Relaxed surfaces of Se5Ta32S8 (Imm2)

Miller indices refer to the conventional cell with roughly a = 49.8 Å, b = 3.3 Å, c = 9.7 Å. A slab's termination, or an adsorbate's site, needn't be the most stable one. Unless it was free, the lattice is the bulk crystal's, which may come from another functional.

A (101) slab (16 S, 10 Se and 64 Ta atoms), relaxed in r2SCAN+rVV10 with the first 54 atoms held:
90
Lattice="3.3526 0 0 1.6763 24.9808 0 0 0 35.0086" pbc="T T F"
Ta 3.353 0.779 12.093
Ta 1.676 9.157 12.101
Ta 3.353 17.342 12.144
Ta 1.676 5.957 12.698
Ta 1.676 22.499 12.759
Ta 3.353 14.113 13.074
Ta 1.676 2.71 13.285
Ta 3.353 10.994 13.39
Ta 1.676 19.282 13.443
Ta 3.353 24.433 13.933
Ta 3.353 7.895 14.097
Ta 1.676 16.072 14.162
Ta 3.353 4.685 14.648
Ta 3.353 21.208 14.633
S 1.676 9.746 14.774
Ta 1.676 12.705 14.913
Ta 3.353 1.409 15.26
S 1.676 6.477 15.339
Ta 3.353 18.023 15.306
S 1.676 3.219 15.889
Ta 1.676 23.13 15.948
Ta 3.353 14.815 16.072
S 3.353 24.959 16.534
Ta 1.676 19.952 16.667
Se 3.353 12.085 17.008
Ta 1.676 16.819 17.2
S 3.353 21.738 17.272
S 3.353 8.713 17.765
S 3.353 18.502 18.001
Ta 1.676 13.816 18.101
Se 3.353 5.406 18.201
Ta 1.676 10.478 18.477
Se 3.353 2.119 18.831
Ta 1.676 7.297 19.067
Ta 3.353 15.821 19.261
Se 1.676 23.822 19.506
Ta 1.676 3.996 19.718
Ta 3.353 12.423 19.856
Ta 1.676 0.724 20.368
Ta 3.353 9.182 20.42
S 1.676 20.601 20.369
Ta 3.353 5.949 21.018
Se 1.676 17.195 20.96
Ta 3.353 22.407 21.03
Ta 1.676 14.315 21.14
Ta 3.353 2.68 21.651
Ta 1.676 11.058 21.659
Ta 3.353 19.243 21.702
Ta 1.676 7.858 22.256
Ta 1.676 24.399 22.317
Ta 3.353 16.014 22.632
Ta 1.676 4.61 22.843
Ta 3.353 12.895 22.948
Ta 1.676 21.183 23.001
Se 3.353 10.144 7.442
S 3.353 6.845 8.224
Ta 1.676 11.945 8.527
Se 3.353 3.545 8.652
Ta 1.676 8.605 8.919
Se 3.353 0.231 9.292
Ta 1.676 5.435 9.542
Ta 3.353 13.698 9.775
Se 1.676 21.905 9.958
Ta 1.676 2.122 10.183
Ta 3.353 10.547 10.266
S 1.676 18.685 10.812
Ta 3.353 23.802 10.834
Ta 3.353 7.3 10.875
Se 1.676 15.304 11.318
Ta 3.353 4.052 11.467
Ta 3.353 20.494 11.499
Ta 1.676 12.381 11.591
Ta 1.676 1.349 23.483
Ta 3.353 9.772 23.639
Ta 1.676 17.953 23.725
Ta 3.353 6.559 24.184
Ta 3.353 23.093 24.175
S 1.676 11.622 24.333
Ta 1.676 14.712 24.436
Ta 3.353 3.296 24.789
S 1.676 8.348 24.905
Ta 3.353 19.873 24.862
Ta 3.353 0.042 25.464
S 1.676 5.107 25.466
Ta 3.353 16.677 25.62
S 1.676 1.874 26.102
Ta 1.676 21.824 26.182
Ta 1.676 18.597 26.704
S 3.353 23.632 26.807
S 3.353 20.362 27.487

A (15 1 0) slab (40 S, 25 Se and 160 Ta atoms), relaxed in r2SCAN+rVV10:
225
Lattice="9.7452 0 0 -4.8726 35.1079 0 0 0 24.7309" pbc="T T F"
Se 6.342 1.555 7.223
Se 1.466 27.199 7.176
Se 6.338 6.299 7.275
S 3.132 17.896 7.339
S -1.758 29.766 7.254
S 1.64 31.97 7.282
Se 6.35 11.038 7.405
S -1.804 34.367 7.393
S 3.051 3.924 7.511
S 3.142 13.262 7.547
S 6.555 15.724 7.504
S 3.07 8.601 7.589
Se 6.332 20.644 7.614
Ta 4.25 22.499 7.649
Ta 2.706 24.856 7.566
Ta 5.757 24.955 7.643
Ta 4.174 27.272 7.623
Ta 5.493 29.682 7.646
Ta 8.93 1.564 7.737
Ta 2.419 20.281 7.727
Ta 0.935 22.695 7.745
Ta -2.556 27.43 7.686
Ta 4.108 31.994 7.662
Ta -4.286 34.355 7.705
Ta 0.569 3.926 7.789
Ta 7.311 3.929 7.84
Ta -0.817 6.274 7.804
Ta -0.709 15.657 7.818
Ta 0.673 17.966 7.76
Ta -0.646 20.398 7.797
Ta -2.061 22.944 7.826
Ta 2.452 29.664 7.762
Ta -2.586 32.037 7.775
Ta 2.424 34.279 7.759
Ta 2.256 1.573 7.868
Ta 0.586 8.608 7.854
Ta 7.326 8.639 7.919
Ta -0.782 10.975 7.866
Ta 0.65 13.284 7.865
Ta 2.376 15.607 7.913
Ta 2.257 6.259 7.956
Ta 2.303 10.947 7.987
Ta 7.339 13.395 7.981
Ta -2.333 18.046 7.97
Ta -0.548 25.383 8.111
Ta 4.255 20.149 9.846
Se 1.317 24.777 9.811
S -1.351 27.233 9.829
Ta 2.661 22.525 9.898
Ta 5.803 22.562 9.937
Ta 4.148 24.888 9.915
Ta 2.372 27.229 9.904
S 1.267 29.522 9.936
Ta -2.392 29.6 9.855
S -1.409 31.94 9.945
Ta 2.28 31.896 9.871
Se 0.999 34.276 9.945
S 3.417 1.54 10.046
Ta 7.158 1.53 9.956
Se 5.877 3.895 10.026
Ta 7.168 6.255 10.021
Ta 7.235 15.715 10.035
Ta 2.473 17.941 9.962
Ta 0.936 20.336 10.048
Ta -2.473 25.005 10.024
Ta 5.643 27.287 9.954
Ta 4.008 29.59 9.959
Ta -4.146 31.951 9.993
Ta -2.421 34.294 9.962
Ta 3.964 34.284 10.012
Ta 0.701 1.531 10.065
Ta 2.427 3.882 10.079
Ta 8.836 3.883 10.093
Ta 0.707 6.232 10.142
S 3.412 6.229 10.139
Se 5.883 8.617 10.098
Ta 7.158 10.986 10.108
Ta 2.538 13.275 10.096
Ta 0.819 15.613 10.119
Ta -0.716 18 10.128
Ta -2.2 20.389 10.108
Ta -0.65 22.834 10.15
Ta -0.887 8.599 10.16
Ta 2.47 8.592 10.162
Ta 0.764 10.926 10.18
S 3.508 10.919 10.166
Ta -0.839 13.294 10.17
S 6.158 13.352 10.169
S 3.564 15.677 10.161
Se 6.037 18.199 10.253
Se 1.286 22.327 12.145
Ta 4.203 17.678 12.186
Ta -2.359 27.207 12.242
S 1.349 27.154 12.24
Ta 4.038 27.198 12.243
S -1.443 29.551 12.214
Ta 2.679 20.083 12.254
Ta 5.8 20.168 12.308
Ta 4.144 22.48 12.274
Ta -2.461 22.602 12.329
Ta 2.389 24.839 12.285
S -1.355 24.852 12.263
Ta 5.649 24.882 12.301
Ta 2.317 29.5 12.28
Ta 5.606 29.558 12.269
Ta -2.437 31.886 12.26
Se 1.135 31.863 12.288
Ta 3.987 31.886 12.289
Ta -4.183 34.247 12.327
S -1.502 34.249 12.315
Ta 2.31 34.232 12.325
Ta 2.423 1.491 12.365
Se 5.996 1.491 12.365
Ta 8.845 1.491 12.365
Ta 0.69 3.842 12.404
S 3.371 3.84 12.416
Ta 7.183 3.858 12.406
Se 6.007 6.227 12.443
Ta 8.86 6.203 12.442
Ta 0.776 13.207 12.43
Ta 7.261 13.25 12.446
Ta 2.412 15.488 12.402
Ta 0.928 17.922 12.423
Ta 2.436 6.203 12.471
Ta 0.733 8.531 12.462
S 3.429 8.539 12.517
Ta 7.19 8.59 12.451
Ta -0.835 10.892 12.488
Ta 2.514 10.882 12.489
S 6.222 10.935 12.491
S 3.517 13.238 12.468
Ta -0.728 15.61 12.457
Ta -2.193 18.006 12.477
Ta -0.67 20.411 12.545
Se 6.158 15.763 12.586
Se 1.165 19.891 14.477
Ta 4.223 15.255 14.581
Ta 2.673 17.7 14.623
Ta 4.156 20.09 14.603
S -1.308 22.412 14.57
Ta 5.691 22.477 14.612
S 1.286 24.737 14.562
Ta -2.334 24.814 14.635
Ta 4.034 24.795 14.561
Ta 2.285 27.103 14.623
S -1.364 27.17 14.565
Ta 5.637 27.164 14.551
Ta -2.403 29.497 14.569
Se 1.011 29.473 14.633
Ta 3.986 29.491 14.57
Ta -4.166 31.858 14.589
S -1.46 31.861 14.592
Ta 3.964 34.206 14.638
S 3.417 1.442 14.685
Ta 0.701 1.45 14.665
Ta 8.836 3.806 14.719
Ta 0.727 6.138 14.738
Ta 2.399 13.084 14.707
Ta 5.809 17.753 14.683
Ta 2.363 22.374 14.696
Ta 2.295 31.835 14.71
Ta -2.446 34.207 14.652
Se 1.005 34.194 14.705
Ta 7.158 1.451 14.775
Ta 2.452 3.796 14.769
Se 5.872 3.813 14.786
S 3.463 6.149 14.786
Ta -0.864 8.499 14.772
S 6.139 8.567 14.795
Ta 0.77 10.803 14.777
Ta 7.244 10.86 14.827
Ta -0.725 13.202 14.816
Ta 0.931 15.528 14.794
Ta 7.534 15.564 14.833
Ta -2.399 20.148 14.769
Ta 7.153 6.194 14.86
Ta 2.48 8.49 14.876
S 3.521 10.857 14.902
Se 6.189 13.313 14.92
Ta -0.618 17.941 14.885
Ta 4.325 12.707 16.62
Ta -2.569 27.143 16.744
Ta 2.539 20.044 16.761
Ta -2.497 22.482 16.818
Ta 2.466 24.695 16.75
Ta 2.454 29.45 16.812
Ta -2.616 31.83 16.775
Ta 2.256 1.408 16.863
Ta 2.812 15.145 16.905
Ta 4.227 17.691 16.934
Ta 4.164 22.433 16.913
Ta 5.523 24.805 16.866
Ta 4.091 27.114 16.864
Ta 5.459 29.482 16.877
Ta 4.055 31.815 16.927
Ta -4.304 34.164 16.942
Ta 2.438 34.16 16.891
Ta 8.93 1.417 16.994
Ta 0.586 3.734 17.026
Ta 7.297 3.81 16.972
Ta 2.287 6.053 16.956
Ta 7.324 8.426 16.968
Ta 2.317 10.659 17.045
Ta 5.807 15.395 16.986
Ta -2.453 17.808 17.004
Ta 5.545 20.123 16.971
Ta -0.765 6.095 17.069
Ta 0.621 8.408 17.085
Ta -0.699 10.817 17.108
Ta 0.885 13.135 17.088
Ta -0.623 15.591 17.082
Se 1.459 17.445 17.117
S -1.802 29.488 17.142
Ta 7.578 13.234 17.165
S 1.682 22.365 17.227
S -1.731 24.827 17.184
S -1.822 34.165 17.22
S 3.069 3.722 17.338
Se 1.477 27.052 17.326
S 6.513 6.12 17.449
S -1.741 20.194 17.392
Se 6.342 1.426 17.508
S 3.114 8.324 17.477
Se 1.465 31.79 17.456
Se 6.339 10.891 17.555

A (12 1 1) slab (40 S, 25 Se and 160 Ta atoms), relaxed in r2SCAN+rVV10 with the first 97 atoms held:
225
Lattice="10.3057 0 0 1.3912 31.0181 0 0 0 28.8795" pbc="T T F"
S 0.987 4.089 11.793
Ta 2.478 6.159 11.805
Ta 9.84 16.648 11.933
S 1.051 18.697 11.94
Ta 4.585 8.146 12.021
Se 5.269 25.156 12.059
Ta 7.147 27.02 12.08
Ta 6.576 10.131 12.185
Se 11.513 30.45 12.156
Ta 1.427 1.651 12.336
Ta 9.139 29.061 12.287
Ta 8.713 12.079 12.384
S 10.176 14.163 12.395
Ta 3.535 3.597 12.521
S 4.259 20.465 12.466
Ta 5.79 22.487 12.458
Ta 5.539 5.569 12.681
Ta 7.973 24.409 12.657
Ta 10.058 26.324 12.807
Ta 7.658 7.496 12.855
S 9.085 9.608 12.872
Se 2.962 15.936 12.874
Ta 1.994 28.024 12.86
Ta 4.66 17.996 12.968
Ta 3.911 30.057 13.028
Ta 6.807 19.882 13.123
Ta 4.485 1.046 13.199
Se 1.85 11.353 13.32
Ta 8.848 21.801 13.258
Ta 6.649 2.962 13.384
S 8.085 5.037 13.376
Ta 3.564 13.396 13.408
Ta 10.928 23.674 13.374
Ta 2.895 25.373 13.438
Ta 5.675 15.35 13.6
Ta 4.905 27.492 13.714
Se 0.781 6.761 13.777
Ta 7.721 17.294 13.756
S 7.073 0.456 13.868
Ta 2.473 8.817 13.866
Ta 6.865 29.544 13.917
Ta 9.921 19.203 13.952
S 1.13 21.3 13.995
Ta 4.569 10.779 14.059
Ta 6.576 12.755 14.222
S 10.202 2.144 14.297
Ta 1.388 4.215 14.309
Ta 8.749 14.704 14.437
S 10.266 16.752 14.444
Ta 3.494 6.202 14.526
Se 4.179 23.212 14.563
Ta 6.057 25.076 14.584
Ta 5.485 8.187 14.69
Se 10.422 28.506 14.66
Ta 8.048 27.116 14.792
Ta 1.728 30.725 14.84
Ta 7.622 10.135 14.888
S 9.085 12.219 14.899
Ta 2.444 1.653 15.025
S 3.168 18.521 14.971
Ta 4.699 20.543 14.963
Ta 4.449 3.625 15.185
Ta 6.882 22.465 15.161
Ta 8.967 24.379 15.311
Ta 6.568 5.551 15.359
S 7.994 7.664 15.376
Se 1.871 13.992 15.378
Ta 11.209 26.08 15.364
Ta 3.569 16.052 15.472
Ta 2.82 28.113 15.532
Ta 5.716 17.938 15.627
Ta 4.786 30.12 15.703
Se 0.76 9.409 15.824
Ta 7.757 19.857 15.762
Ta 5.558 1.018 15.888
S 6.994 3.093 15.88
Ta 2.473 11.452 15.912
Ta 9.837 21.73 15.878
Ta 1.805 23.429 15.942
Ta 4.585 13.406 16.104
Ta 3.814 25.548 16.218
Se 9.996 4.817 16.282
Ta 6.63 15.35 16.26
Ta 1.382 6.873 16.371
Ta 5.775 27.6 16.421
S 7.373 29.53 16.372
Ta 8.83 17.259 16.456
S 10.345 19.356 16.5
Ta 3.478 8.835 16.563
Ta 5.485 10.811 16.726
S 9.111 0.2 16.801
Ta 0.297 2.27 16.813
Ta 7.658 12.759 16.941
S 9.175 14.808 16.949
Ta 2.403 4.258 17.03
Se 3.088 21.268 17.068
Ta 4.966 23.131 17.088
S 6.815 24.284 7.297
Se 5.514 19.746 7.625
Ta 8.128 26.422 7.782
Ta 10.225 28.354 7.902
Se 4.424 15.117 8.001
Ta 6.89 21.928 8.157
Ta 9.08 23.744 8.212
Ta 10.943 25.762 8.296
Se 3.352 10.5 8.478
S 3.021 25.036 8.465
Ta 5.771 17.293 8.585
Ta 2.829 27.561 8.573
Ta 7.882 19.233 8.683
Ta 5.066 29.41 8.725
Ta 9.783 21.184 8.802
Ta 4.679 12.708 9.023
S 2.455 5.939 9.108
Ta 6.762 14.657 9.127
S 1.895 20.606 9.12
Ta 1.656 23.074 9.073
Ta 8.613 16.658 9.259
Ta 3.618 8.09 9.486
Se 6.27 27.2 9.507
Ta 8.281 29.1 9.527
Se 1.041 1.503 9.562
Ta 5.704 10.063 9.575
S 11.019 16.112 9.611
Ta 10.768 18.6 9.55
Ta 7.52 12.093 9.709
Ta 6.882 24.502 9.89
Ta 8.889 0.018 10.001
Ta 2.63 3.631 10.003
Ta 9.63 14.057 10.01
S 5.271 22.455 9.983
Ta 4.728 5.526 10.053
S 9.924 11.568 10.067
Ta 6.52 7.534 10.175
Ta 9.083 26.393 10.219
Ta 3.028 30.027 10.213
Ta 11.17 28.269 10.35
Se 3.937 17.911 10.352
Ta 5.689 19.956 10.407
Ta 3.64 0.912 10.507
Ta 8.589 9.492 10.475
S 8.931 7.01 10.554
Ta 5.498 2.996 10.668
Ta 7.861 21.846 10.657
Se 2.828 13.312 10.785
Ta 4.603 15.344 10.835
Ta 9.972 23.746 10.793
Ta 1.802 25.617 10.828
S 7.97 2.452 10.95
Ta 7.577 4.962 10.97
Ta 4.029 27.374 10.999
Ta 6.711 17.302 11.123
Se 1.775 8.708 11.244
Ta 5.997 29.423 11.24
Ta 3.52 10.757 11.302
Ta 8.807 19.236 11.291
Ta 6.531 0.45 11.384
Ta 11.051 21.146 11.433
S 2.272 23.245 11.533
Ta 5.608 12.727 11.573
Ta 7.656 14.694 11.749
Se 9.282 26.56 17.123
Ta 4.448 6.239 17.16
Ta 6.984 25.207 17.325
Ta 6.575 8.197 17.388
S 8.081 10.273 17.376
Ta 10.878 28.749 17.416
Ta 3.559 18.623 17.54
Ta 2.749 30.717 17.493
Ta 5.785 20.554 17.622
Ta 3.415 1.673 17.657
S 2.238 16.503 17.671
S 7.032 5.716 17.849
Ta 7.906 22.427 17.789
Ta 5.539 3.623 17.87
Ta 2.594 14.047 17.864
Ta 10.063 24.162 17.88
Ta 1.739 26.158 18.009
Ta 4.671 16.01 18.119
Ta 3.738 28.16 18.193
Ta 1.497 9.475 18.324
Ta 6.52 18.016 18.284
S 6.016 1.146 18.371
Se 0.999 12.048 18.389
Ta 5.904 30.079 18.421
Ta 8.737 19.776 18.491
Ta 11.085 21.461 18.458
Ta 3.553 11.445 18.59
Ta 5.399 13.415 18.723
Ta 2.753 23.579 18.716
Ta 0.436 4.89 18.778
Se 10.234 7.453 18.849
Ta 7.541 15.307 18.763
S 6.378 27.533 18.871
Ta 2.491 6.882 19.032
S 8.902 17.355 19.023
Ta 4.711 25.621 18.992
Ta 9.665 0.269 19.209
Se 9.169 2.843 19.25
Ta 4.325 8.893 19.163
Ta 6.485 10.804 19.214
Ta 1.433 2.298 19.496
Ta 3.261 4.33 19.62
S 7.704 12.953 19.58
Ta 3.994 21.201 19.622
Ta 5.406 6.259 19.659
Ta 6.017 23.18 19.7
Ta 10.011 26.797 19.675
S 9.653 29.278 19.676
Se 2.116 19.339 19.755
S 6.631 8.427 20.004
Ta 1.779 28.768 20.025
Se 8.343 24.675 20.051
Ta 3.625 30.786 20.1
Ta 4.361 1.701 20.155
Ta 6.715 20.584 20.161
Ta 9.067 22.112 20.223
S 5.568 3.886 20.474
Ta 11.011 24.195 20.472
Ta 2.546 26.241 20.658
Ta 4.728 28.177 20.706
Ta 1.544 21.722 20.994
S 5.92 30.362 21.015
Ta 3.663 23.585 21.217
S 4.81 25.856 21.626

A (101) slab (16 S, 10 Se and 64 Ta atoms), relaxed in r2SCAN+rVV10 with the first 58 atoms held:
90
Lattice="3.3526 0 0 1.6763 24.9808 0 0 0 35.5121" pbc="T T F"
Ta 1.676 5.957 11.941
Ta 1.676 22.499 12.002
Ta 3.353 14.113 12.316
Ta 1.676 2.71 12.528
Ta 3.353 10.994 12.633
Ta 1.676 19.282 12.685
Ta 3.353 24.433 13.176
Ta 3.353 7.895 13.339
Ta 1.676 16.072 13.405
Ta 3.353 4.685 13.891
Ta 3.353 21.208 13.876
S 1.676 9.746 14.017
Ta 1.676 12.705 14.156
Ta 3.353 1.409 14.503
Ta 3.353 18.023 14.548
S 1.676 6.477 14.582
S 1.676 3.219 15.132
Ta 1.676 23.13 15.19
Ta 3.353 14.815 15.315
S 3.353 24.959 15.777
Ta 1.676 19.952 15.91
Se 3.353 12.085 16.251
Ta 1.676 16.819 16.442
S 3.353 21.738 16.515
S 3.353 8.713 17.008
S 3.353 18.502 17.243
Ta 1.676 13.816 17.343
Se 3.353 5.406 17.443
Ta 1.676 10.478 17.72
Se 3.353 2.119 18.074
Ta 1.676 7.297 18.31
Ta 3.353 15.821 18.504
Se 1.676 23.822 18.749
Ta 1.676 3.996 18.96
Ta 3.353 12.423 19.098
Ta 1.676 0.724 19.611
S 1.676 20.601 19.612
Ta 3.353 9.182 19.662
Se 1.676 17.195 20.202
Ta 3.353 5.949 20.261
Ta 3.353 22.407 20.273
Ta 1.676 14.315 20.383
Ta 3.353 2.68 20.894
Ta 1.676 11.058 20.901
Ta 3.353 19.243 20.944
Ta 1.676 7.858 21.498
Ta 1.676 24.399 21.56
Ta 3.353 16.014 21.874
Ta 1.676 4.61 22.086
Ta 3.353 12.895 22.191
Ta 1.676 21.183 22.243
Ta 1.676 1.353 22.734
Ta 3.353 9.796 22.897
Ta 1.676 17.973 22.963
Ta 3.353 6.586 23.449
Ta 3.353 23.109 23.434
S 1.676 11.647 23.575
Ta 1.676 14.606 23.714
S 3.353 6.961 7.502
Se 3.353 3.585 7.874
Ta 1.676 8.69 8.351
Se 3.353 0.252 8.539
Ta 1.676 5.46 8.762
Se 1.676 21.902 9.214
Ta 1.676 2.156 9.412
Ta 3.353 10.532 9.545
Ta 3.353 7.328 10.146
S 1.676 18.656 10.074
Ta 3.353 23.813 10.08
Se 1.676 15.293 10.597
Ta 3.353 4.072 10.699
Ta 3.353 20.473 10.745
Ta 1.676 12.385 10.845
Ta 3.353 0.79 11.335
Ta 1.676 9.176 11.37
Ta 3.353 17.283 11.405
Ta 3.353 3.316 24.03
Ta 3.353 19.921 24.111
S 1.676 8.37 24.158
Ta 3.353 0.082 24.714
S 1.676 5.126 24.712
Ta 3.353 16.702 24.896
S 1.676 1.908 25.35
Ta 1.676 21.891 25.422
Se 3.353 14.033 25.78
Ta 1.676 18.707 26.061
S 3.353 23.693 26.062
S 3.353 20.48 26.774
Ta 1.676 15.757 26.964
Ta 3.353 17.597 27.881

A (12 1 1) slab (40 S, 25 Se and 160 Ta atoms), relaxed in r2SCAN+rVV10 with the first 104 atoms held:
225
Lattice="10.3057 0 0 1.3912 31.0181 0 0 0 29.2786" pbc="T T F"
Ta 5.859 1.794 11.847
Ta 2.803 12.135 11.812
S 4.402 14.065 11.763
Ta 10.108 22.426 11.761
S 7.373 3.891 11.89
Ta 1.898 24.388 11.953
Ta 3.905 26.364 12.117
S 7.531 15.753 12.192
Ta 9.022 17.824 12.204
Ta 6.078 28.313 12.332
S 7.595 30.362 12.339
Ta 11.129 19.811 12.421
Se 10.422 5.803 12.458
Ta 1.994 7.667 12.479
Se 6.36 11.097 12.555
Ta 2.814 21.796 12.584
Ta 3.986 9.707 12.687
Ta 7.971 13.316 12.735
Ta 4.951 23.744 12.783
S 6.414 25.828 12.794
S 9.412 1.112 12.865
Ta 0.637 3.134 12.857
Ta 10.079 15.262 12.92
Ta 2.82 5.056 13.056
Ta 1.778 17.234 13.08
Ta 4.905 6.97 13.206
Ta 7.147 8.671 13.259
Ta 3.897 19.161 13.254
S 5.323 21.273 13.271
Se 9.506 27.601 13.273
Ta 9.063 10.703 13.427
Ta 11.204 29.661 13.367
Ta 1.654 0.529 13.522
Ta 0.723 12.711 13.598
Ta 3.695 2.448 13.657
Se 8.394 23.018 13.719
Ta 5.775 4.321 13.773
Ta 8.048 6.02 13.837
Ta 2.887 14.627 13.783
S 4.323 16.702 13.775
Ta 10.108 25.061 13.807
Ta 1.914 27.015 13.999
Ta 10.058 8.139 14.113
Se 7.325 18.426 14.177
Ta 3.959 28.959 14.155
Ta 1.713 10.191 14.316
S 3.311 12.121 14.267
Ta 9.017 20.482 14.266
S 6.283 1.946 14.395
Ta 6.159 30.868 14.351
Ta 11.113 22.444 14.458
Ta 2.814 24.42 14.621
S 6.44 13.809 14.696
Ta 7.932 15.88 14.708
Ta 4.987 26.368 14.836
S 6.504 28.417 14.843
Ta 10.038 17.867 14.925
Se 9.331 3.859 14.963
Ta 0.904 5.722 14.983
Se 5.269 9.153 15.059
Ta 1.723 19.852 15.089
Ta 2.895 7.763 15.191
Ta 6.88 11.372 15.239
Ta 3.861 21.8 15.287
S 5.323 23.884 15.298
Ta 9.852 1.19 15.362
Ta 8.988 13.318 15.424
S 9.712 30.186 15.37
Ta 1.729 3.111 15.56
Ta 0.687 15.29 15.584
Ta 3.814 5.026 15.71
Ta 6.057 6.727 15.763
Ta 2.806 17.216 15.758
S 4.233 19.329 15.775
Se 8.416 25.657 15.777
Ta 7.973 8.759 15.931
Ta 10.113 27.717 15.871
Ta 1.955 29.603 16.027
Ta 9.939 10.767 16.102
Ta 2.604 0.504 16.161
Se 7.304 21.074 16.223
Ta 4.684 2.377 16.277
Ta 6.958 4.076 16.341
Ta 1.796 12.683 16.287
S 3.232 14.758 16.279
Ta 9.017 23.117 16.311
Ta 11.129 25.07 16.503
Ta 8.967 6.195 16.618
Se 6.234 16.482 16.681
Ta 2.868 27.015 16.659
Ta 0.622 8.247 16.82
S 2.221 10.177 16.771
Ta 7.927 18.538 16.77
S 5.192 0.002 16.899
Ta 5.068 28.924 16.855
Ta 10.022 20.5 16.962
Ta 1.723 22.475 17.125
S 5.35 11.865 17.2
Ta 6.841 13.935 17.213
Ta 3.897 24.424 17.341
S 5.414 26.473 17.348
Ta 8.947 15.923 17.429
Se 8.241 1.914 17.467
Ta 10.119 3.778 17.487
Se 2.396 9.666 7.359
S 1.604 4.914 7.688
Se 0.339 0.379 8.01
Ta 2.841 7.052 8.119
Ta 5.009 9.011 8.245
Se 10.973 26.774 8.399
Ta 1.706 2.557 8.556
Ta 3.878 4.383 8.58
Ta 5.727 6.416 8.651
S 8.11 5.718 8.814
Se 9.916 22.168 8.898
Ta 7.971 8.254 8.953
Ta 10.39 9.947 8.988
Ta 2.005 28.956 8.978
Ta 4.102 30.89 9.067
Ta 4.6 1.825 9.187
Ta 1.969 11.924 9.233
Ta 6.754 3.745 9.43
Ta 11.247 24.372 9.417
S 7.021 1.271 9.533
S 9.021 17.621 9.498
Ta 3.016 26.32 9.501
Ta 4.856 28.321 9.644
Se 1.035 7.719 9.941
Ta 10.181 19.758 9.885
Ta 6.997 30.271 9.95
Ta 3.076 9.599 9.996
Se 7.59 13.165 9.971
Ta 1.971 21.73 9.969
S 7.26 27.781 10.015
Ta 3.789 23.753 10.085
Ta 1.701 5.104 10.28
S 10.395 3.088 10.387
Ta 5.032 11.654 10.423
Ta 9.169 15.326 10.397
Ta 0.984 17.172 10.44
Ta 5.888 25.718 10.401
S 6.186 23.226 10.476
Ta 3.899 7.015 10.589
Ta 8.173 10.65 10.564
Ta 2.766 19.199 10.569
Ta 6.007 8.908 10.714
Ta 0.529 0.593 10.794
Ta 10.155 12.6 10.841
Se 10.479 29.567 10.751
S 5.168 18.66 10.942
Ta 4.842 21.15 10.874
Ta 1.777 14.599 11.025
Ta 2.693 2.481 11.054
Ta 4.795 4.389 11.176
Ta 6.93 6.275 11.2
Se 9.404 24.967 11.189
Ta 11.16 27.008 11.235
Ta 9.138 8.034 11.406
Ta 3.809 16.608 11.379
Ta 2.951 28.965 11.515
Ta 0.837 10.082 11.633
Se 8.339 20.382 11.645
Ta 5.036 30.896 11.686
Se 4.13 7.182 17.571
Ta 10.993 17.909 17.559
Ta 1.807 5.83 17.683
Ta 5.724 9.399 17.782
Ta 2.816 19.868 17.789
S 4.323 21.94 17.774
Ta 10.246 30.275 17.816
Ta 7.903 11.372 17.894
Ta 0.632 1.219 18.047
Ta 9.963 13.349 18.052
Ta 2.751 3.054 18.16
S 3.271 17.386 18.245
S 8.846 28.236 18.196
Ta 1.784 15.297 18.27
Ta 9.142 25.758 18.262
Ta 4.899 4.789 18.365
Ta 6.9 6.806 18.423
Ta 8.901 8.832 18.584
Ta 11.252 27.667 18.552
Ta 8.046 21.154 18.721
Ta 2.788 29.68 18.72
Ta 5.877 2.267 18.839
Ta 0.759 10.75 18.822
S 2.273 12.822 18.77
Se 7.553 23.737 18.761
Ta 3.632 0.441 18.868
Ta 10.101 23.128 18.986
Ta 7.98 4.256 19.094
Ta 1.648 25.084 19.121
Ta 6.982 16.572 19.175
Se 6.474 19.131 19.246
Ta 3.8 26.97 19.167
S 1.25 8.223 19.271
Ta 9.911 6.313 19.416
Ta 9.036 18.557 19.427
S 5.172 29.025 19.409
Ta 5.902 11.946 19.605
Se 5.406 14.517 19.631
Ta 10.869 20.57 19.561
Ta 2.729 22.473 19.614
Ta 7.98 13.985 19.889
Ta 9.813 16.013 20.018
S 3.95 24.617 19.981
Ta 9.26 2.027 20.061
Ta 0.959 3.883 20.083
Ta 4.943 7.437 20.147
S 4.527 9.906 20.053
Ta 1.65 17.944 20.055
Ta 6.969 9.446 20.421
S 2.868 20.105 20.409
Ta 1.593 1.233 20.545
Ta 8.795 11.486 20.502
Ta 0.617 13.403 20.548
Ta 3.874 2.709 20.611
Ta 6.098 4.717 20.909
Se 3.511 5.32 20.867
S 1.82 15.579 20.874
Ta 7.731 6.917 21.051
Ta 9.916 8.926 21.095
S 0.791 11.086 21.43
Ta 8.998 4.439 21.567
S 10.019 6.697 22.072
